Relaxed structures from a DFT study of these cases:
- the reaction Y(Me2amd)2* + F* → Y vacancy + YF(Me2amd)2(g) (Me2amd = N,N'-dimethylacetamidinate) at a top Y atom (originally bonded to 8 F) on YF3(010)
- the reaction Y(Me2amd)* + F* + H(Me2amd)(g) → Y(Me2amd)2* + HF(g) (Me2amd = N,N'-dimethylacetamidinate) at a top Y atom (originally bonded to 8 F) on YF3(010)
- the reaction Y* + 3 F* → Y vacancy + YF3(g) at a top Y atom (originally bonded to 8 F) on YF3(010)
- a top Y atom (originally bonded to 8 F) carrying 2 Me2amd (the surface has 2 F fewer; Me2amd = N,N'-dimethylacetamidinate) on YF3(010)
- a top Y atom (originally bonded to 8 F) carrying 1 Me2amd (the surface has 1 F fewer; Me2amd = N,N'-dimethylacetamidinate) on YF3(010)
- the etch reaction YF3(s) + 2 H(Me2amd)(g) → YF(Me2amd)2(g) + 2 HF(g) (Me2amd = N,N'-dimethylacetamidinate) of bulk YF3 (Pnma)
- the reaction Y* + 3 F* + 2 H(Me2amd)(g) → Y vacancy + YF(Me2amd)2(g) + 2 HF(g) (Me2amd = N,N'-dimethylacetamidinate) at a top Y atom (originally bonded to 8 F) on YF3(010)

They can include metastable forms and reference structures, such as a clean host or a free molecule. Learned potentials proposed many of the starting structures, and made any amorphous part.

A slab (C8F106H18N4Y36), relaxed in r2SCAN+rVV10 with the first 36 atoms held:
172
Lattice="13.0249 0 0 4.3416 12.7437 0 0 0 30" pbc="T T F"
F 1.567 1.014 6
F 5.909 1.014 6
F 10.25 1.014 6
F 4.946 4.2 6
F 9.287 4.2 6
F 13.629 4.2 6
F 5.909 7.386 6
F 10.25 7.386 6
F 14.592 7.386 6
F 4.946 10.572 6
F 9.287 10.572 6
F 13.629 10.572 6
F 3.89 0.137 7.216
F 8.231 0.137 7.216
F 12.573 0.137 7.216
F 2.623 3.323 7.216
F 6.965 3.323 7.216
F 11.306 3.323 7.216
F 3.889 6.509 7.216
F 8.231 6.509 7.216
F 12.573 6.509 7.216
F 6.965 9.695 7.216
F 11.306 9.695 7.216
F 15.648 9.695 7.216
Y 4.694 2.387 7.258
Y 9.035 2.386 7.258
Y 13.377 2.387 7.258
Y 6.161 5.572 7.258
Y 10.502 5.572 7.258
Y 14.844 5.572 7.258
Y 4.694 8.758 7.258
Y 9.035 8.758 7.258
Y 13.377 8.758 7.258
Y 6.161 11.944 7.258
Y 10.502 11.944 7.258
Y 14.844 11.944 7.258
F 1.615 1.056 8.568
F 5.968 1.06 8.566
F 10.301 1.055 8.57
F 4.899 4.248 8.567
F 9.241 4.244 8.581
F 13.571 4.246 8.572
F 5.961 7.427 8.572
F 10.295 7.425 8.587
F 14.638 7.431 8.574
F 4.898 10.608 8.572
F 9.237 10.614 8.57
F 13.578 10.606 8.577
F 3.818 2.142 9.371
F 12.494 2.141 9.386
F 8.171 2.152 9.389
F 2.697 5.339 9.38
F 7.05 5.33 9.398
F 11.366 5.335 9.407
F 3.821 8.507 9.394
F 8.157 8.518 9.385
F 12.493 8.503 9.411
F 7.031 11.698 9.38
F 11.377 11.69 9.39
F 15.725 11.694 9.378
Y 2.457 0.834 10.671
Y 6.818 0.832 10.665
Y 11.143 0.819 10.673
F 1.784 3.041 10.671
F 10.479 3.048 10.702
F 6.146 3.051 10.682
Y 4.049 4.021 10.658
Y 8.413 4.022 10.713
Y 12.712 4.021 10.686
F 4.727 6.235 10.699
F 9.065 6.24 10.726
F 13.39 6.225 10.695
Y 6.813 7.21 10.679
Y 11.139 7.196 10.74
Y 15.464 7.211 10.695
F 6.144 9.416 10.694
F 10.47 9.415 10.717
F 14.822 9.416 10.68
Y 4.054 10.381 10.677
Y 8.392 10.399 10.674
Y 12.734 10.369 10.71
F 4.714 12.599 10.677
F 9.057 12.609 10.667
F 13.408 12.592 10.677
F 3.827 2.137 11.939
F 2.67 5.312 11.941
F 8.19 2.133 11.958
F 12.497 2.121 11.966
F 7.047 5.338 11.978
F 11.353 5.318 12.012
F 3.818 8.509 11.985
F 8.213 8.511 11.965
F 12.484 8.495 12.011
F 7.012 11.699 11.961
F 11.381 11.712 11.97
F 15.715 11.674 11.955
F 10.32 1.028 12.793
F 1.625 1.051 12.787
F 5.966 1.067 12.768
F 13.553 4.213 12.787
F 4.88 4.254 12.759
F 14.623 7.424 12.809
F 6.012 7.46 12.808
F 4.882 10.604 12.806
F 13.572 10.579 12.815
F 9.192 10.695 12.784
F 9.229 4.237 12.914
F 10.356 7.422 12.97
F 6.957 3.327 14.039
F 12.594 0.104 14.13
F 3.884 0.182 14.141
F 8.223 0.169 14.136
Y 9.046 2.334 14.115
Y 4.69 2.393 14.056
Y 13.358 2.352 14.079
F 2.645 3.294 14.08
Y 14.865 5.542 14.056
Y 6.157 5.567 14.063
F 3.93 6.478 14.064
Y 4.674 8.748 14.106
Y 9.067 8.853 14.093
F 6.969 9.703 14.148
F 11.241 9.779 14.067
Y 6.168 11.936 14.101
Y 14.859 11.905 14.082
Y 10.509 11.985 14.091
F 11.239 3.258 14.178
F 8.297 6.427 14.219
F 12.585 6.443 14.183
Y 13.294 8.714 14.243
F 15.652 9.683 14.233
Y 10.513 5.55 14.276
F 13.72 4.111 15.334
F 4.938 4.192 15.338
F 1.549 1.003 15.371
F 10.276 0.951 15.383
F 5.927 1.069 15.362
F 14.719 7.284 15.35
F 5.864 7.353 15.384
F 4.971 10.555 15.384
F 9.265 10.681 15.377
F 13.601 10.673 15.356
N 9.138 3.97 15.922
H 7.893 7.826 15.934
N 10.034 7.751 15.965
H 7.151 3.217 16.319
H 7.301 4.978 16.302
N 12.253 8.361 16.378
N 11.156 4.876 16.484
C 7.819 4.041 16.569
C 8.727 7.698 16.635
C 10.16 4.123 16.832
C 11.062 8.044 16.814
H 14.183 9.008 16.886
H 12.94 5.809 16.991
H 8.516 6.727 17.101
C 12.263 5.067 17.405
H 8.603 8.48 17.386
C 13.274 8.675 17.378
H 12.835 4.149 17.562
H 7.89 4.084 17.657
H 13.549 7.802 17.98
H 12.96 9.482 18.046
H 9.362 2.644 18.187
C 10.131 3.411 18.161
H 11.099 2.936 18.325
C 10.795 7.989 18.303
H 11.909 5.418 18.379
H 10.075 7.212 18.549
H 10.382 8.941 18.648
H 11.704 7.806 18.865
H 9.975 4.102 18.994

A slab (C8F106H18N4Y36), relaxed in r2SCAN+rVV10 with the first 36 atoms held:
172
Lattice="13.0249 0 0 4.3416 12.7437 0 0 0 30" pbc="T T F"
F 1.567 1.014 6
F 5.909 1.014 6
F 10.25 1.014 6
F 4.946 4.2 6
F 9.287 4.2 6
F 13.629 4.2 6
F 5.909 7.386 6
F 10.25 7.386 6
F 14.592 7.386 6
F 4.946 10.572 6
F 9.287 10.572 6
F 13.629 10.572 6
F 3.89 0.137 7.216
F 8.231 0.137 7.216
F 12.573 0.137 7.216
F 2.623 3.323 7.216
F 6.965 3.323 7.216
F 11.306 3.323 7.216
F 3.889 6.509 7.216
F 8.231 6.509 7.216
F 12.573 6.509 7.216
F 6.965 9.695 7.216
F 11.306 9.695 7.216
F 15.648 9.695 7.216
Y 4.694 2.387 7.258
Y 9.035 2.386 7.258
Y 13.377 2.387 7.258
Y 6.161 5.572 7.258
Y 10.502 5.572 7.258
Y 14.844 5.572 7.258
Y 4.694 8.758 7.258
Y 9.035 8.758 7.258
Y 13.377 8.758 7.258
Y 6.161 11.944 7.258
Y 10.502 11.944 7.258
Y 14.844 11.944 7.258
F 1.615 1.059 8.57
F 5.966 1.061 8.568
F 10.3 1.057 8.571
F 4.898 4.248 8.568
F 9.243 4.242 8.583
F 13.573 4.245 8.572
F 5.962 7.425 8.571
F 10.295 7.424 8.585
F 14.638 7.429 8.575
F 4.898 10.608 8.57
F 9.234 10.615 8.569
F 13.576 10.609 8.576
F 3.819 2.145 9.378
F 12.492 2.144 9.388
F 8.168 2.154 9.392
F 2.695 5.337 9.385
F 7.054 5.326 9.398
F 11.371 5.333 9.406
F 3.822 8.503 9.391
F 8.158 8.514 9.382
F 12.493 8.505 9.403
F 7.03 11.702 9.379
F 11.373 11.693 9.389
F 15.725 11.694 9.374
Y 2.457 0.839 10.676
Y 6.814 0.836 10.671
Y 11.145 0.819 10.673
F 1.786 3.046 10.673
F 6.142 3.053 10.688
F 10.477 3.051 10.714
Y 4.052 4.024 10.666
Y 8.416 4.021 10.72
Y 12.721 4.018 10.688
F 4.727 6.232 10.694
F 9.07 6.235 10.729
F 13.391 6.224 10.698
Y 6.81 7.203 10.675
Y 11.143 7.201 10.727
Y 15.465 7.21 10.698
F 6.144 9.414 10.688
F 10.469 9.415 10.709
F 14.823 9.413 10.675
Y 4.055 10.378 10.672
Y 8.385 10.397 10.669
Y 12.731 10.372 10.704
F 4.712 12.603 10.679
F 9.052 12.611 10.677
F 13.403 12.594 10.675
F 15.715 11.664 11.941
F 3.824 2.149 11.954
F 8.186 2.141 11.961
F 12.493 2.126 11.972
F 2.678 5.315 11.955
F 7.044 5.329 11.976
F 11.355 5.314 12.005
F 3.821 8.504 11.981
F 8.202 8.502 11.957
F 12.499 8.493 11.995
F 6.997 11.701 11.954
F 11.367 11.709 11.966
F 10.311 1.005 12.784
F 1.624 1.074 12.791
F 5.965 1.072 12.781
F 13.562 4.216 12.798
F 4.877 4.263 12.779
F 6.001 7.447 12.798
F 14.633 7.42 12.817
F 4.877 10.6 12.8
F 13.567 10.581 12.803
F 9.172 10.671 12.78
F 10.372 7.443 12.94
F 9.213 4.248 12.968
F 11.22 9.758 14.048
F 12.607 0.101 14.107
F 3.866 0.164 14.112
Y 9.05 2.304 14.129
Y 4.692 2.399 14.073
Y 13.347 2.365 14.099
F 2.652 3.316 14.127
F 6.948 3.333 14.071
Y 14.872 5.547 14.077
Y 6.171 5.565 14.074
F 3.937 6.48 14.105
Y 4.687 8.744 14.106
Y 9.025 8.817 14.087
F 6.954 9.699 14.139
Y 6.152 11.947 14.091
Y 14.882 11.884 14.066
Y 10.482 11.962 14.078
F 8.19 0.16 14.155
F 11.235 3.255 14.162
Y 10.562 5.57 14.23
F 12.598 6.447 14.162
F 8.305 6.479 14.15
Y 13.297 8.719 14.229
F 15.659 9.669 14.216
F 13.614 10.663 15.333
F 10.305 0.895 15.366
F 1.542 1.009 15.373
F 5.842 1.011 15.378
F 13.685 4.138 15.354
F 4.987 4.198 15.373
F 14.696 7.3 15.363
F 5.92 7.368 15.369
F 4.962 10.559 15.378
F 9.253 10.634 15.376
N 10.039 7.65 15.938
H 7.472 2.2 16.02
N 9.091 3.575 16.117
H 8.476 6.272 16.299
N 10.945 4.878 16.438
N 12.188 8.477 16.351
H 12.667 6.014 16.702
C 8.854 7.205 16.709
H 8.015 7.918 16.7
C 10.946 8.314 16.72
C 8.053 2.767 16.755
C 10.041 4.067 16.937
H 14.138 8.806 17.022
H 7.297 3.372 17.271
C 12.003 5.391 17.293
C 13.119 8.943 17.38
H 8.45 2.028 17.455
H 13.001 10.002 17.624
H 12.606 4.59 17.73
H 9.096 7.001 17.752
C 10.489 8.885 18.046
H 9.434 9.146 18.018
H 11.612 6.016 18.106
H 13.019 8.356 18.298
H 11.057 9.783 18.277
C 10.03 3.697 18.398
H 10.235 2.63 18.513
H 9.046 3.879 18.833
H 10.643 8.185 18.873
H 10.769 4.25 18.966

A slab (C8F106H18N4Y36), relaxed in r2SCAN+rVV10 with the first 36 atoms held:
172
Lattice="13.0249 0 0 4.3416 12.7437 0 0 0 30" pbc="T T F"
F 1.567 1.014 6
F 5.909 1.014 6
F 10.25 1.014 6
F 4.946 4.2 6
F 9.287 4.2 6
F 13.629 4.2 6
F 5.909 7.386 6
F 10.25 7.386 6
F 14.592 7.386 6
F 4.946 10.572 6
F 9.287 10.572 6
F 13.629 10.572 6
F 3.89 0.137 7.216
F 8.231 0.137 7.216
F 12.573 0.137 7.216
F 2.623 3.323 7.216
F 6.965 3.323 7.216
F 11.306 3.323 7.216
F 3.889 6.509 7.216
F 8.231 6.509 7.216
F 12.573 6.509 7.216
F 6.965 9.695 7.216
F 11.306 9.695 7.216
F 15.648 9.695 7.216
Y 4.694 2.387 7.258
Y 9.035 2.386 7.258
Y 13.377 2.387 7.258
Y 6.161 5.572 7.258
Y 10.502 5.572 7.258
Y 14.844 5.572 7.258
Y 4.694 8.758 7.258
Y 9.035 8.758 7.258
Y 13.377 8.758 7.258
Y 6.161 11.944 7.258
Y 10.502 11.944 7.258
Y 14.844 11.944 7.258
F 1.617 1.058 8.568
F 5.965 1.059 8.567
F 10.302 1.056 8.57
F 4.902 4.245 8.572
F 9.238 4.244 8.58
F 13.571 4.247 8.57
F 5.96 7.425 8.579
F 10.298 7.429 8.582
F 14.639 7.426 8.572
F 4.894 10.614 8.569
F 9.238 10.611 8.575
F 13.578 10.61 8.57
F 3.822 2.147 9.383
F 8.168 2.148 9.391
F 12.491 2.145 9.385
F 2.698 5.324 9.385
F 7.044 5.33 9.407
F 11.371 5.338 9.396
F 3.813 8.514 9.378
F 8.161 8.511 9.402
F 12.499 8.508 9.397
F 7.034 11.695 9.386
F 11.38 11.696 9.382
F 15.715 11.694 9.382
Y 2.46 0.832 10.668
Y 6.81 0.831 10.667
Y 11.143 0.824 10.676
F 1.78 3.04 10.679
F 6.15 3.044 10.681
F 10.469 3.045 10.707
Y 4.072 4.024 10.687
Y 8.395 4.024 10.705
Y 12.716 4.023 10.68
F 4.721 6.235 10.689
F 9.065 6.24 10.722
F 13.392 6.231 10.701
Y 2.464 7.197 10.672
Y 6.811 7.2 10.719
Y 11.133 7.209 10.718
F 6.137 9.413 10.698
F 10.485 9.423 10.699
F 14.822 9.413 10.688
Y 4.054 10.386 10.672
Y 8.394 10.383 10.699
Y 12.737 10.388 10.677
F 4.71 12.604 10.672
F 9.063 12.603 10.676
F 13.406 12.601 10.671
F 3.819 2.14 11.951
F 8.18 2.129 11.969
F 12.497 2.129 11.965
F 2.686 5.309 11.959
F 7.059 5.318 12.006
F 11.319 5.317 11.975
F 3.845 8.495 11.951
F 8.184 8.517 11.996
F 12.513 8.523 11.979
F 7.022 11.701 11.964
F 11.388 11.703 11.966
F 15.71 11.684 11.964
F 1.609 1.05 12.781
F 10.305 1.019 12.803
F 5.969 1.062 12.773
F 4.926 4.239 12.794
F 13.546 4.241 12.784
F 6.01 7.406 12.842
F 14.659 7.428 12.782
F 4.87 10.622 12.785
F 9.229 10.65 12.811
F 13.566 10.619 12.806
F 9.182 4.233 12.905
F 10.362 7.472 12.91
F 12.57 0.132 14.134
F 3.859 0.175 14.126
Y 9.035 2.334 14.103
Y 4.669 2.377 14.065
Y 13.37 2.377 14.072
F 2.568 3.288 14.091
F 11.245 3.277 14.091
Y 14.863 5.554 14.068
F 3.854 6.517 14.129
F 8.361 6.509 14.138
F 12.578 6.479 14.061
Y 4.689 8.732 14.068
Y 13.384 8.746 14.093
F 15.637 9.666 14.123
F 6.948 9.751 14.131
Y 6.151 11.939 14.093
Y 14.866 11.912 14.104
Y 10.512 11.971 14.088
F 8.249 0.129 14.17
F 6.973 3.247 14.16
Y 6.262 5.526 14.231
Y 10.465 5.591 14.157
Y 9.028 8.813 14.201
F 11.313 9.705 14.204
F 4.799 4.158 15.31
F 1.533 1.013 15.37
F 5.894 1.028 15.363
F 10.268 0.978 15.396
F 13.62 4.194 15.361
F 14.585 7.348 15.359
F 5.811 7.39 15.379
F 13.664 10.55 15.388
F 4.913 10.562 15.359
F 9.318 10.725 15.391
N 9.397 4.116 15.876
N 10.388 7.288 15.946
H 11.509 4.435 16.099
H 12.458 6.801 16.189
N 7.267 4.956 16.399
N 8.365 8.274 16.38
H 12.07 8.535 16.359
C 11.712 7.504 16.547
C 10.669 3.944 16.611
H 10.979 2.899 16.718
C 8.332 4.288 16.736
H 6.664 9.408 16.734
C 9.384 7.621 16.834
H 5.51 5.845 17.095
C 7.331 8.744 17.279
C 6.239 5.111 17.429
H 5.7 4.181 17.625
H 10.638 4.405 17.598
H 11.713 7.422 17.634
H 6.724 7.927 17.675
H 9.155 2.831 18.112
C 8.399 3.611 18.09
H 7.76 9.302 18.117
H 7.433 3.162 18.319
C 9.473 7.256 18.296
H 6.663 5.469 18.372
H 10.176 6.446 18.472
H 8.486 6.95 18.642
H 8.617 4.319 18.894
H 9.773 8.111 18.908

A molecule (C8FH18N4Y), relaxed in r2SCAN+rVV10:
32
C8FH18N4Y
Y 1.166 -0.251 -0.73
F 2.844 -0.628 -1.768
N -0.54 0.765 -1.953
C -1.052 1.993 -2.51
C -1.261 -0.356 -2.029
C -2.605 -0.368 -2.702
N -0.711 -1.433 -1.469
C -1.401 -2.701 -1.452
H -1.18 1.947 -3.599
H -2.018 2.289 -2.08
H -0.347 2.799 -2.304
H -3.302 0.268 -2.151
H -3.027 -1.366 -2.769
H -2.526 0.051 -3.706
H -0.788 -3.427 -0.917
H -2.369 -2.657 -0.939
H -1.574 -3.107 -2.457
N 1.215 -0.931 1.505
C 1.091 -2.049 2.41
C 1.369 0.312 1.958
C 1.449 0.657 3.419
N 1.449 1.262 1.024
C 1.601 2.644 1.409
H 1.982 -2.196 3.032
H 0.226 -1.965 3.08
H 0.956 -2.96 1.826
H 0.653 1.357 3.682
H 2.393 1.163 3.63
H 1.371 -0.217 4.058
H 1.648 3.261 0.512
H 0.764 3.015 2.014
H 2.522 2.83 1.977
